Relaxed crystal structures

Ag2CdSiO4 (I-4), relaxed in HSE06:
{"group": "I-4", "cell": {"a": 5.82, "c": 6.399}, "sites": [["Ag", "2a", 0, 0, 0], ["Ag", "2c", 0, 0.5, 0.25], ["Cd", "2b", 0, 0, 0.5], ["Si", "2d", 0, 0.5, 0.75], ["O", "8g", 0.15, 0.3257, 0.602]]}

Cd4TeSe3 (Pmm2), relaxed in HSE06:
{"group": "Pmm2", "cell": {"a": 4.42, "b": 8.843, "c": 6.238}, "sites": [["Cd", "1a", 0, 0, 0], ["Cd", "1b", 0, 0.5, 0.035], ["Cd", "2h", 0.5, 0.2614, 0.5353], ["Te", "1c", 0.5, 0, 0.2773], ["Se", "1d", 0.5, 0.5, 0.2762], ["Se", "2g", 0, 0.2579, 0.7769]]}

Cd5OS4 (I-4m2), relaxed in HSE06:
{"group": "I-4m2", "cell": {"a": 4.086, "c": 27.868}, "sites": [["Cd", "2a", 0, 0, 0], ["Cd", "4e", 0, 0, 0.2156], ["Cd", "4e", 0, 0, 0.3916], ["O", "2c", 0, 0.5, 0.25], ["S", "4f", 0, 0.5, 0.0542], ["S", "4f", 0, 0.5, 0.6622]]}

Cd5OS4 (I-4), relaxed in HSE06:
{"group": "I-4", "cell": {"a": 9.022, "c": 5.713}, "sites": [["O", "2a", 0, 0, 0], ["S", "8g", 0.3971, 0.2074, -0.0002], ["Cd", "8g", 0.1831, 0.0884, 0.2196], ["Cd", "2c", 0, 0.5, 0.25]]}

Cd2GeSe4 (I-42m), relaxed in HSE06:
{"group": "I-42m", "cell": {"a": 6.182, "c": 10.631}, "sites": [["Cd", "4d", 0, 0.5, 0.25], ["Ge", "2a", 0, 0, 0], ["Se", "8i", 0.2366, 0.2366, 0.1074]]}

Cd2GeSe4 (I-4), relaxed in HSE06:
{"group": "I-4", "cell": {"a": 5.751, "c": 11.604}, "sites": [["Ge", "2a", 0, 0, 0], ["Cd", "2b", 0, 0, 0.5], ["Cd", "2c", 0, 0.5, 0.25], ["Se", "8g", 0.2527, 0.2006, 0.1276]]}
